Relaxed structures from a DFT study of an adlayer of CHC on Si-terminated IrSi(011) (axes b < a < c)

They can include metastable forms and reference structures, such as a clean host or a free molecule. Learned potentials proposed many of the starting structures, and made any amorphous part.

A slab (C28H14Ir48Si48), relaxed in rev-vdW-DF2 with the first 48 atoms held:
138
Lattice="13.176 0 0 -5.5698 11.9409 0 0 0 25" pbc="T T F"
Si 6.923 2.416 6
Si -0.296 2.818 6
Si 2.237 5.401 6
Si 8.194 5.803 6
Si -2.449 8.386 6
Si 3.507 8.788 6
Si 6.04 11.371 6
Si -1.179 11.774 6
Ir 0.398 0.6 6.788
Ir 4.62 2.107 6.788
Ir 8.888 3.585 6.788
Ir -0.066 5.092 6.788
Ir 4.201 6.571 6.788
Ir 8.423 8.078 6.788
Ir -0.485 9.556 6.788
Ir 3.737 11.063 6.788
Ir 6.696 0.194 7.05
Ir 10.963 1.672 7.05
Ir 2.009 3.179 7.05
Ir 6.277 4.657 7.05
Ir -2.677 6.164 7.05
Ir 1.59 7.643 7.05
Ir 5.812 9.15 7.05
Ir -3.096 10.628 7.05
Si 2.703 0.961 7.837
Si 8.66 1.364 7.837
Si 11.193 3.947 7.837
Si 3.973 4.349 7.837
Si 6.506 6.932 7.837
Si -0.713 7.334 7.837
Si 1.82 9.917 7.837
Si 7.777 10.319 7.837
Si 12.434 0.724 8.916
Si 5.215 1.126 8.916
Si 7.747 3.709 8.916
Si 0.528 4.111 8.916
Si 3.061 6.694 8.916
Si 9.018 7.096 8.916
Si -1.625 9.68 8.916
Si 4.331 10.082 8.916
Ir 10.131 0.415 9.704
Ir 1.222 1.894 9.704
Ir 5.444 3.401 9.704
Ir 9.712 4.879 9.704
Ir 0.758 6.386 9.704
Ir 5.025 7.864 9.704
Ir -3.929 9.371 9.704
Ir 0.339 10.849 9.704
Ir 7.504 1.479 9.891
Ir 2.841 4.475 9.94
Ir -1.879 7.44 9.901
Ir 2.414 8.909 9.935
Ir -2.302 11.897 9.924
Ir 11.776 2.956 10.012
Ir 7.105 5.934 10.004
Ir 6.605 10.441 9.954
Si 3.533 2.237 10.704
Si -1.17 5.245 10.706
Si 4.829 5.611 10.671
Si 7.281 8.279 10.669
Si 0.1 8.603 10.676
Si 2.657 11.218 10.668
Si 9.483 2.593 10.759
Si -4.648 11.638 10.828
Si 1.264 5.278 11.746
Si 0.028 2.031 11.798
Si 5.965 2.384 11.833
Si 8.439 4.769 11.832
Si 3.926 7.929 11.796
Si -3.467 8.266 11.79
Si -0.881 10.793 11.766
Si 5.151 11.365 11.846
Ir 6.661 0.046 12.384
Ir -2.757 6.006 12.408
Ir 2.057 3.109 12.463
Ir 1.572 7.558 12.511
Ir -3.187 10.558 12.479
Ir 7.728 6.992 12.595
Ir 3.183 10.025 12.621
Ir 3.55 5.646 12.733
Ir -1.041 8.604 12.723
Ir 4.066 1.233 12.786
Ir 10.973 1.6 12.805
Ir 8.361 2.63 12.816
Ir 6.193 4.585 12.798
Ir 5.801 9.062 12.842
Ir -0.602 4.253 12.992
Ir 0.006 0.045 13.202
Si 0.901 9.789 13.533
Si 4.2 3.455 13.711
Si 10.218 3.896 13.714
Si 5.439 6.78 13.721
C -2.396 11.615 13.847
C 7.247 0.914 13.922
C -2.123 6.979 13.883
Si 0.176 6.319 14.077
C 2.324 6.523 14.126
C 7.526 8.619 14.087
Si 1.529 1.577 14.234
Si -4.644 10.171 14.318
C 3.999 10.788 14.297
C 11.871 0.777 14.507
C 5 9.919 14.525
C 0.118 3.463 14.566
C 7.877 7.433 14.581
Si 9.711 0.664 14.654
C 6.777 4.412 14.671
C 3.075 0.617 14.817
C -1.24 7.414 14.777
C 7.994 1.439 14.889
C 1.651 6.118 15.204
C 0.82 9.958 15.353
C 0.654 2.708 15.484
C 4.054 3.432 15.538
C 10.21 4.176 15.53
C 5.203 6.976 15.524
H 8.322 6.952 15.45
H 5.468 9.699 15.491
H 3.656 0.712 15.736
C 11.231 0.796 15.687
H 7.676 2.073 15.724
H -1.307 7.939 15.73
C 7.068 4.399 15.859
H 1.962 5.433 15.996
C -4.043 10.088 16.048
H 0.339 2.551 16.516
H 11.586 0.382 16.636
C 0.746 10.062 16.565
C 3.811 3.405 16.732
C 10.367 4.371 16.723
C 4.907 7.206 16.683
H 7.295 4.418 16.904
C -3.706 10 17.216
H 0.703 10.161 17.631
H 4.644 7.394 17.704
H 3.624 3.4 17.787
H 10.48 4.537 17.776
H -3.401 9.931 18.24

A slab (C28H14Ir48Si48), relaxed in rev-vdW-DF2 with the first 48 atoms held:
138
Lattice="13.176 0 0 -5.5698 11.9409 0 0 0 25" pbc="T T F"
Si 6.923 2.416 6
Si -0.296 2.818 6
Si 2.237 5.401 6
Si 8.194 5.803 6
Si -2.449 8.386 6
Si 3.507 8.788 6
Si 6.04 11.371 6
Si -1.179 11.774 6
Ir 0.398 0.6 6.788
Ir 4.62 2.107 6.788
Ir 8.888 3.585 6.788
Ir -0.066 5.092 6.788
Ir 4.201 6.571 6.788
Ir 8.423 8.078 6.788
Ir -0.485 9.556 6.788
Ir 3.737 11.063 6.788
Ir 6.696 0.194 7.05
Ir 10.963 1.672 7.05
Ir 2.009 3.179 7.05
Ir 6.277 4.657 7.05
Ir -2.677 6.164 7.05
Ir 1.59 7.643 7.05
Ir 5.812 9.15 7.05
Ir -3.096 10.628 7.05
Si 2.703 0.961 7.837
Si 8.66 1.364 7.837
Si 11.193 3.947 7.837
Si 3.973 4.349 7.837
Si 6.506 6.932 7.837
Si -0.713 7.334 7.837
Si 1.82 9.917 7.837
Si 7.777 10.319 7.837
Si 12.434 0.724 8.916
Si 5.215 1.126 8.916
Si 7.747 3.709 8.916
Si 0.528 4.111 8.916
Si 3.061 6.694 8.916
Si 9.018 7.096 8.916
Si -1.625 9.68 8.916
Si 4.331 10.082 8.916
Ir 10.131 0.415 9.704
Ir 1.222 1.894 9.704
Ir 5.444 3.401 9.704
Ir 9.712 4.879 9.704
Ir 0.758 6.386 9.704
Ir 5.025 7.864 9.704
Ir -3.929 9.371 9.704
Ir 0.339 10.849 9.704
Ir 2.827 4.457 9.945
Ir 2.428 8.928 9.86
Ir 6.626 10.449 9.866
Ir 7.524 1.498 9.97
Ir -1.385 2.98 10.01
Ir 7.127 5.974 10.022
Ir -1.841 7.487 10.046
Ir -2.281 11.924 9.994
Si 3.544 2.255 10.726
Si 9.488 2.656 10.749
Si -1.159 5.265 10.734
Si 4.813 5.642 10.671
Si 7.289 8.278 10.734
Si 0.17 8.628 10.708
Si 2.653 11.201 10.668
Si -4.619 11.61 10.753
Si 0.105 2.018 11.812
Si 6.06 2.466 11.819
Si 8.63 5.008 11.836
Si -3.373 8.403 11.835
Si -0.808 10.973 11.812
Si 5.186 11.416 11.845
Si 1.376 5.452 11.857
Si 3.929 8.038 11.892
Ir 1.59 7.764 12.438
Ir 5.94 9.229 12.5
Ir 6.723 0.207 12.585
Ir 2.072 3.232 12.569
Ir 10.997 1.726 12.666
Ir 6.302 4.709 12.664
Ir 3.661 5.777 12.661
Ir -2.628 6.198 12.716
Ir 3.259 10.236 12.68
Ir -3.096 10.668 12.665
Ir -0.562 4.239 12.813
Ir 7.894 7.207 12.831
Ir -1.065 8.719 12.8
Ir 4.131 1.3 12.856
Ir 8.374 2.778 12.869
Ir 7.515 11.792 12.911
Si 9.01 0.519 13.644
Si 4.303 3.616 13.638
Si -0.237 6.575 13.624
Si 5.567 7.012 13.592
Si 1.033 9.814 13.602
Si 1.887 0.96 13.724
Si 10.354 3.924 13.717
Si 8.042 9.541 13.697
C 1.052 3.437 14.225
C 5.747 0.469 14.251
C 11.647 0.898 14.313
C 6.927 3.852 14.298
C 9.456 6.437 14.311
C -2.382 9.851 14.277
C 0.095 3.583 15.014
C 8.421 6.556 15.012
C -1.756 9.05 15.011
C 12.144 0.089 15.122
C 4.838 0.701 15.075
C 7.445 3.023 15.076
C 4.162 3.775 15.449
C 0.025 6.488 15.43
C 5.222 7.265 15.363
C 1.152 9.802 15.418
C 9.051 0.391 15.47
C 8.165 9.441 15.525
C 1.84 0.972 15.559
C 10.294 3.939 15.553
H 7.726 2.459 15.946
H -0.511 3.608 15.9
H 7.776 6.551 15.873
H -1.412 8.533 15.89
H 4.266 0.814 15.978
H 6.84 11.476 16.002
C 4.928 7.482 16.525
C 3.964 3.94 16.639
C 0.2 6.452 16.634
C 1.331 9.695 16.617
C 9.019 0.316 16.684
C 8.182 9.403 16.742
C 1.834 0.897 16.774
C 10.287 3.899 16.77
H 4.656 7.681 17.541
H 3.79 4.093 17.684
H 0.375 6.406 17.69
H 1.492 9.61 17.672
H 9.006 0.231 17.752
H 1.812 0.84 17.844
H 10.26 3.874 17.84
H 8.218 9.348 17.811

A slab (C28H14Ir48Si48), relaxed in rev-vdW-DF2 with the first 48 atoms held:
138
Lattice="13.176 0 0 -5.5698 11.9409 0 0 0 25" pbc="T T F"
Si 6.923 2.416 6
Si -0.296 2.818 6
Si 2.237 5.401 6
Si 8.194 5.803 6
Si -2.449 8.386 6
Si 3.507 8.788 6
Si 6.04 11.371 6
Si -1.179 11.774 6
Ir 0.398 0.6 6.788
Ir 4.62 2.107 6.788
Ir 8.888 3.585 6.788
Ir -0.066 5.092 6.788
Ir 4.201 6.571 6.788
Ir 8.423 8.078 6.788
Ir -0.485 9.556 6.788
Ir 3.737 11.063 6.788
Ir 6.696 0.194 7.05
Ir 10.963 1.672 7.05
Ir 2.009 3.179 7.05
Ir 6.277 4.657 7.05
Ir -2.677 6.164 7.05
Ir 1.59 7.643 7.05
Ir 5.812 9.15 7.05
Ir -3.096 10.628 7.05
Si 2.703 0.961 7.837
Si 8.66 1.364 7.837
Si 11.193 3.947 7.837
Si 3.973 4.349 7.837
Si 6.506 6.932 7.837
Si -0.713 7.334 7.837
Si 1.82 9.917 7.837
Si 7.777 10.319 7.837
Si 12.434 0.724 8.916
Si 5.215 1.126 8.916
Si 7.747 3.709 8.916
Si 0.528 4.111 8.916
Si 3.061 6.694 8.916
Si 9.018 7.096 8.916
Si -1.625 9.68 8.916
Si 4.331 10.082 8.916
Ir 10.131 0.415 9.704
Ir 1.222 1.894 9.704
Ir 5.444 3.401 9.704
Ir 9.712 4.879 9.704
Ir 0.758 6.386 9.704
Ir 5.025 7.864 9.704
Ir -3.929 9.371 9.704
Ir 0.339 10.849 9.704
Ir 7.505 1.486 9.892
Ir -1.878 7.444 9.886
Ir 2.408 8.908 9.893
Ir 6.611 10.45 9.919
Ir -2.297 11.897 9.909
Ir 11.783 2.95 10.021
Ir 2.839 4.468 9.994
Ir 7.11 5.94 10.035
Si 3.527 2.235 10.708
Si -1.16 5.25 10.671
Si 4.829 5.603 10.722
Si 7.306 8.285 10.702
Si 0.094 8.601 10.687
Si 2.641 11.22 10.657
Si 9.491 2.595 10.764
Si -4.642 11.623 10.81
Si 0.065 1.958 11.791
Si 5.957 2.387 11.838
Si 1.309 5.321 11.766
Si 3.776 7.858 11.774
Si -3.468 8.277 11.813
Si -0.877 10.799 11.767
Si 5.087 11.373 11.827
Si 8.455 4.767 11.864
Ir 6.651 0.076 12.381
Ir -2.725 5.998 12.388
Ir 1.465 7.611 12.425
Ir 5.684 9.05 12.428
Ir -3.173 10.565 12.453
Ir 1.956 3.113 12.642
Ir 3.109 10.007 12.61
Ir 7.78 6.998 12.653
Ir -1.069 8.622 12.744
Ir 4.04 1.243 12.767
Ir 11.03 1.561 12.833
Ir 8.42 2.618 12.841
Ir 6.214 4.57 12.812
Ir -0.577 4.23 12.861
Ir 3.549 5.634 12.876
Ir -5.531 11.876 13.198
Si 5.54 6.886 13.618
Si 0.883 9.788 13.575
Si 4.254 3.421 13.739
Si 10.311 3.862 13.706
C -2.325 11.531 13.844
C 7.335 0.891 13.902
C -2.073 6.929 13.874
Si 0.264 6.302 14.034
C 0.649 3.365 14.236
C 4.13 10.69 14.206
Si 1.549 1.391 14.313
C 5.209 9.86 14.252
C 8.243 8.3 14.38
Si -4.554 10.083 14.362
C 11.929 0.702 14.512
C 2.569 5.885 14.486
Si 9.804 0.548 14.667
C 6.768 4.338 14.688
C 3.18 0.521 14.817
C 8.272 7.089 14.756
C -1.179 7.336 14.773
C 8.107 1.35 14.886
H 5.774 9.618 15.161
C 1.595 5.948 15.349
C 0.711 2.663 15.371
H 8.35 6.257 15.448
C 5.328 7.112 15.423
C 0.769 10.004 15.389
C 10.297 4.161 15.517
C 4.101 3.34 15.564
H 3.765 0.642 15.728
C 11.313 0.69 15.707
H 7.793 1.95 15.748
H -1.258 7.855 15.729
C 7.051 4.271 15.877
C -4.007 10.303 16.105
H 0.019 2.678 16.215
H 1.522 5.609 16.381
H 11.686 0.212 16.618
C 5.087 7.294 16.602
C 0.673 10.147 16.595
C 3.822 3.258 16.747
C 10.446 4.342 16.714
H 7.246 4.226 16.928
C -3.772 10.414 17.295
H 4.876 7.445 17.642
H 0.604 10.276 17.656
H 3.597 3.202 17.792
H 10.552 4.499 17.768
H -3.553 10.52 18.339

A slab (C28H14Ir48Si48), relaxed in rev-vdW-DF2 with the first 48 atoms held:
138
Lattice="13.176 0 0 -5.5698 11.9409 0 0 0 25" pbc="T T F"
Si 6.923 2.416 6
Si -0.296 2.818 6
Si 2.237 5.401 6
Si 8.194 5.803 6
Si -2.449 8.386 6
Si 3.507 8.788 6
Si 6.04 11.371 6
Si -1.179 11.774 6
Ir 0.398 0.6 6.788
Ir 4.62 2.107 6.788
Ir 8.888 3.585 6.788
Ir -0.066 5.092 6.788
Ir 4.201 6.571 6.788
Ir 8.423 8.078 6.788
Ir -0.485 9.556 6.788
Ir 3.737 11.063 6.788
Ir 6.696 0.194 7.05
Ir 10.963 1.672 7.05
Ir 2.009 3.179 7.05
Ir 6.277 4.657 7.05
Ir -2.677 6.164 7.05
Ir 1.59 7.643 7.05
Ir 5.812 9.15 7.05
Ir -3.096 10.628 7.05
Si 2.703 0.961 7.837
Si 8.66 1.364 7.837
Si 11.193 3.947 7.837
Si 3.973 4.349 7.837
Si 6.506 6.932 7.837
Si -0.713 7.334 7.837
Si 1.82 9.917 7.837
Si 7.777 10.319 7.837
Si 12.434 0.724 8.916
Si 5.215 1.126 8.916
Si 7.747 3.709 8.916
Si 0.528 4.111 8.916
Si 3.061 6.694 8.916
Si 9.018 7.096 8.916
Si -1.625 9.68 8.916
Si 4.331 10.082 8.916
Ir 10.131 0.415 9.704
Ir 1.222 1.894 9.704
Ir 5.444 3.401 9.704
Ir 9.712 4.879 9.704
Ir 0.758 6.386 9.704
Ir 5.025 7.864 9.704
Ir -3.929 9.371 9.704
Ir 0.339 10.849 9.704
Ir 7.51 1.484 9.934
Ir 7.106 5.953 9.887
Ir -1.863 7.454 9.934
Ir -2.267 11.924 9.887
Ir -1.37 2.983 10.008
Ir 2.846 4.486 10.019
Ir 2.433 8.953 10.008
Ir 6.65 10.456 10.019
Si 3.543 2.237 10.737
Si 9.489 2.657 10.672
Si -1.163 5.267 10.71
Si 4.849 5.626 10.749
Si 7.346 8.208 10.737
Si 0.116 8.628 10.672
Si 2.641 11.237 10.71
Si -4.524 11.596 10.75
Si 0.122 2.007 11.832
Si 8.544 5.038 11.832
Si 1.343 5.4 11.816
Si 3.925 7.978 11.832
Si -0.829 11.009 11.832
Si 5.146 11.371 11.816
Si 6.029 2.514 11.865
Si -3.344 8.485 11.865
Ir 6.714 0.256 12.548
Ir 6.264 4.813 12.534
Ir -2.659 6.227 12.547
Ir -3.108 10.784 12.534
Ir 10.957 1.708 12.614
Ir 1.584 7.678 12.614
Ir 8.319 2.794 12.66
Ir 2.03 3.193 12.695
Ir -1.054 8.765 12.661
Ir 5.833 9.164 12.695
Ir -0.607 4.246 12.813
Ir 3.621 5.744 12.845
Ir 3.196 10.217 12.813
Ir 7.424 11.715 12.845
Ir 4.126 1.33 12.87
Ir 7.929 7.3 12.87
Si 8.942 0.606 13.602
Si 10.26 3.909 13.609
Si -0.431 6.576 13.602
Si 0.887 9.879 13.609
Si 1.875 0.899 13.713
Si 4.435 3.611 13.682
Si 5.677 6.869 13.712
Si 8.238 9.581 13.682
C 5.724 0.485 14.228
C 9.526 6.454 14.228
C 11.59 0.877 14.262
C 0.977 3.488 14.296
C 2.217 6.848 14.262
C 4.78 9.458 14.296
C 12.132 0.057 15.038
C -0.017 3.705 15.026
C 2.758 6.027 15.037
C 3.785 9.674 15.027
C 4.804 0.604 15.061
C 8.606 6.572 15.061
C 8.782 0.688 15.416
C 10.102 3.886 15.431
C -0.591 6.659 15.416
C 0.729 9.857 15.43
C 1.776 1.001 15.542
C 4.7 3.56 15.489
C 5.578 6.971 15.542
C 8.504 9.529 15.489
H -0.641 3.781 15.899
H 3.047 5.489 15.922
H 3.162 9.75 15.899
H 6.851 11.46 15.923
H 4.214 0.62 15.958
H 8.015 6.587 15.957
C 8.502 0.744 16.599
C 10.011 3.764 16.638
C -0.871 6.713 16.599
C 0.638 9.733 16.638
C 4.904 3.551 16.69
C 8.708 9.519 16.69
C 1.777 1.066 16.759
C 5.58 7.035 16.759
H 8.254 0.799 17.639
H -1.12 6.768 17.639
H 5.106 3.54 17.742
H 9.905 3.653 17.698
H -4.266 9.506 17.742
H 0.532 9.622 17.698
H 1.756 1.136 17.827
H 5.559 7.103 17.827

A slab (C32H16Ir48Si48), relaxed in rev-vdW-DF2 with the first 48 atoms held:
144
Lattice="13.176 0 0 -5.5698 11.9409 0 0 0 25" pbc="T T F"
Si 6.923 2.416 6
Si -0.296 2.818 6
Si 2.237 5.401 6
Si 8.194 5.803 6
Si -2.449 8.386 6
Si 3.507 8.788 6
Si 6.04 11.371 6
Si -1.179 11.774 6
Ir 0.398 0.6 6.788
Ir 4.62 2.107 6.788
Ir 8.888 3.585 6.788
Ir -0.066 5.092 6.788
Ir 4.201 6.571 6.788
Ir 8.423 8.078 6.788
Ir -0.485 9.556 6.788
Ir 3.737 11.063 6.788
Ir 6.696 0.194 7.05
Ir 10.963 1.672 7.05
Ir 2.009 3.179 7.05
Ir 6.277 4.657 7.05
Ir -2.677 6.164 7.05
Ir 1.59 7.643 7.05
Ir 5.812 9.15 7.05
Ir -3.096 10.628 7.05
Si 2.703 0.961 7.837
Si 8.66 1.364 7.837
Si 11.193 3.947 7.837
Si 3.973 4.349 7.837
Si 6.506 6.932 7.837
Si -0.713 7.334 7.837
Si 1.82 9.917 7.837
Si 7.777 10.319 7.837
Si 12.434 0.724 8.916
Si 5.215 1.126 8.916
Si 7.747 3.709 8.916
Si 0.528 4.111 8.916
Si 3.061 6.694 8.916
Si 9.018 7.096 8.916
Si -1.625 9.68 8.916
Si 4.331 10.082 8.916
Ir 10.131 0.415 9.704
Ir 1.222 1.894 9.704
Ir 5.444 3.401 9.704
Ir 9.712 4.879 9.704
Ir 0.758 6.386 9.704
Ir 5.025 7.864 9.704
Ir -3.929 9.371 9.704
Ir 0.339 10.849 9.704
Ir 7.522 1.48 9.956
Ir 11.779 2.964 9.956
Ir 2.835 4.465 9.956
Ir 7.093 5.949 9.956
Ir -1.851 7.45 9.956
Ir 2.407 8.935 9.956
Ir 6.638 10.435 9.956
Ir -2.28 11.92 9.956
Si 3.547 2.251 10.765
Si 9.472 2.674 10.766
Si -1.139 5.236 10.765
Si 4.785 5.659 10.766
Si 7.35 8.221 10.766
Si 0.099 8.644 10.766
Si 2.664 11.207 10.765
Si -4.588 11.629 10.766
Si 0.147 2.123 11.811
Si 6.106 2.524 11.811
Si 8.637 5.108 11.811
Si 1.42 5.509 11.81
Si 3.95 8.093 11.811
Si -3.267 8.494 11.811
Si -0.736 11.079 11.811
Si 5.223 11.479 11.811
Ir 6.787 0.32 12.643
Ir 11.039 1.808 12.643
Ir 2.1 3.305 12.643
Ir 6.353 4.793 12.643
Ir -2.586 6.29 12.643
Ir 1.666 7.778 12.643
Ir 5.904 9.276 12.643
Ir -3.021 10.763 12.643
Ir 4.186 1.407 12.923
Ir 8.436 2.896 12.923
Ir -0.5 4.392 12.922
Ir 3.75 5.881 12.923
Ir 7.989 7.377 12.923
Ir -0.936 8.866 12.923
Ir 3.303 10.362 12.922
Ir 7.553 11.852 12.923
Si 9.061 0.689 13.744
Si 1.923 1.04 13.744
Si 4.375 3.675 13.744
Si 10.413 4.025 13.744
Si -0.312 6.66 13.744
Si 5.726 7.011 13.744
Si 8.178 9.645 13.744
Si 1.04 9.996 13.744
C 5.765 0.535 14.3
C 11.666 0.973 14.3
C 1.079 3.52 14.3
C 6.98 3.958 14.3
C 9.568 6.506 14.3
C 2.293 6.943 14.3
C 4.882 9.491 14.3
C -2.393 9.929 14.3
C 12.155 0.172 15.121
C 4.832 0.64 15.12
C 7.468 3.157 15.121
C 0.146 3.625 15.12
C 2.782 6.142 15.121
C 8.635 6.61 15.12
C -1.905 9.128 15.121
C 3.949 9.595 15.12
C 9.061 0.608 15.578
C 1.849 1.006 15.579
C 4.375 3.594 15.579
C 10.339 3.991 15.578
C -0.312 6.579 15.578
C 5.652 6.976 15.579
C 8.178 9.564 15.578
C 0.966 9.962 15.579
H 4.217 0.637 16
H 7.726 2.599 16
H -0.469 3.622 16
H 3.039 5.584 16
H 8.021 6.607 16
H -1.647 8.569 16
H 3.334 9.592 16
H 6.842 11.554 16
C 8.968 0.532 16.79
C 1.819 0.889 16.79
C 4.281 3.517 16.79
C 10.309 3.875 16.79
C -0.405 6.503 16.79
C 5.623 6.859 16.79
C 8.084 9.488 16.79
C 0.936 9.845 16.79
H 8.899 0.446 17.855
H 1.771 0.79 17.855
H 4.211 3.431 17.855
H 10.261 3.776 17.855
H -0.475 6.417 17.855
H 5.575 6.76 17.856
H 8.014 9.402 17.855
H 0.888 9.748 17.856

A slab (C32H16Ir48Si48), relaxed in rev-vdW-DF2 with the first 48 atoms held:
144
Lattice="13.176 0 0 -5.5698 11.9409 0 0 0 25" pbc="T T F"
Si 6.923 2.416 6
Si -0.296 2.818 6
Si 2.237 5.401 6
Si 8.194 5.803 6
Si -2.449 8.386 6
Si 3.507 8.788 6
Si 6.04 11.371 6
Si -1.179 11.774 6
Ir 0.398 0.6 6.788
Ir 4.62 2.107 6.788
Ir 8.888 3.585 6.788
Ir -0.066 5.092 6.788
Ir 4.201 6.571 6.788
Ir 8.423 8.078 6.788
Ir -0.485 9.556 6.788
Ir 3.737 11.063 6.788
Ir 6.696 0.194 7.05
Ir 10.963 1.672 7.05
Ir 2.009 3.179 7.05
Ir 6.277 4.657 7.05
Ir -2.677 6.164 7.05
Ir 1.59 7.643 7.05
Ir 5.812 9.15 7.05
Ir -3.096 10.628 7.05
Si 2.703 0.961 7.837
Si 8.66 1.364 7.837
Si 11.193 3.947 7.837
Si 3.973 4.349 7.837
Si 6.506 6.932 7.837
Si -0.713 7.334 7.837
Si 1.82 9.917 7.837
Si 7.777 10.319 7.837
Si 12.434 0.724 8.916
Si 5.215 1.126 8.916
Si 7.747 3.709 8.916
Si 0.528 4.111 8.916
Si 3.061 6.694 8.916
Si 9.018 7.096 8.916
Si -1.625 9.68 8.916
Si 4.331 10.082 8.916
Ir 10.131 0.415 9.704
Ir 1.222 1.894 9.704
Ir 5.444 3.401 9.704
Ir 9.712 4.879 9.704
Ir 0.758 6.386 9.704
Ir 5.025 7.864 9.704
Ir -3.929 9.371 9.704
Ir 0.339 10.849 9.704
Ir 7.514 1.462 9.948
Ir 11.767 2.95 9.94
Ir 2.385 8.91 9.943
Ir 3.316 0.01 10.018
Ir 2.855 4.513 10.042
Ir 7.132 5.98 9.983
Ir -1.854 7.442 9.952
Ir 6.651 10.469 10.02
Si 4.855 5.673 10.645
Si 3.521 2.291 10.734
Si 7.344 8.257 10.734
Si -4.551 11.633 10.732
Si 9.452 2.665 10.757
Si -1.157 5.223 10.764
Si 0.112 8.606 10.825
Si 2.654 11.177 10.781
Si 0.088 2.086 11.798
Si 6.08 2.46 11.792
Si 8.643 5.06 11.817
Si 3.855 8.079 11.804
Si -3.274 8.46 11.806
Si -0.73 11.022 11.823
Si 5.148 11.46 11.824
Si 1.306 5.532 11.851
Ir 11.007 1.824 12.631
Ir 2.002 3.231 12.636
Ir 6.298 4.736 12.562
Ir 5.811 9.183 12.644
Ir -3.064 10.715 12.638
Ir 6.773 0.311 12.667
Ir 3.582 5.689 12.696
Ir -2.604 6.286 12.656
Ir 4.12 1.308 12.828
Ir 7.934 7.289 12.829
Ir 1.639 7.814 12.785
Ir 7.428 11.733 12.812
Ir 8.402 2.888 12.916
Ir -0.542 4.398 12.94
Ir -0.962 8.875 12.961
Ir 3.295 10.402 12.977
Si 5.649 6.901 13.594
Si 1.836 0.968 13.657
Si 4.3 3.59 13.651
Si 8.123 9.563 13.672
Si 9.045 0.709 13.774
Si 10.374 4.013 13.756
Si -0.368 6.653 13.774
Si 1.013 10.019 13.777
C 5.725 0.578 14.288
C 11.639 0.957 14.261
C 1.018 3.491 14.302
C 6.894 3.938 14.252
C 2.845 6.495 14.295
C 9.508 6.489 14.284
C 4.875 9.518 14.324
C -2.441 9.919 14.315
C 2.189 7.375 14.92
C 12.161 0.113 15.021
C 4.755 0.743 15.057
C 7.377 3.182 15.115
C 0.109 3.629 15.143
C 8.528 6.584 15.052
C -1.939 9.157 15.163
C 4.012 9.743 15.193
C 5.495 6.86 15.419
C 1.759 0.934 15.491
C 4.192 3.664 15.473
C 8.106 9.483 15.507
C 9.064 0.692 15.613
C 10.283 3.996 15.589
C -0.409 6.549 15.611
C 0.917 10.103 15.618
H 1.873 7.877 15.819
H 4.135 0.788 15.933
H 7.882 6.569 15.909
H 6.857 11.484 15.892
H 7.642 2.655 16.011
H -0.489 3.651 16.033
H -1.679 8.624 16.057
H 3.477 9.887 16.112
C 5.452 6.759 16.631
C 1.759 0.822 16.703
C 3.959 3.71 16.666
C 7.99 9.418 16.717
C 9.006 0.676 16.829
C 10.243 3.915 16.803
C -0.534 6.479 16.821
C 0.89 10.09 16.836
H 3.745 3.762 17.713
H 5.383 6.668 17.696
H 1.737 0.729 17.77
H 7.905 9.34 17.782
H 8.97 0.654 17.899
H 10.187 3.848 17.871
H -0.638 6.393 17.884
H 0.831 10.109 17.905
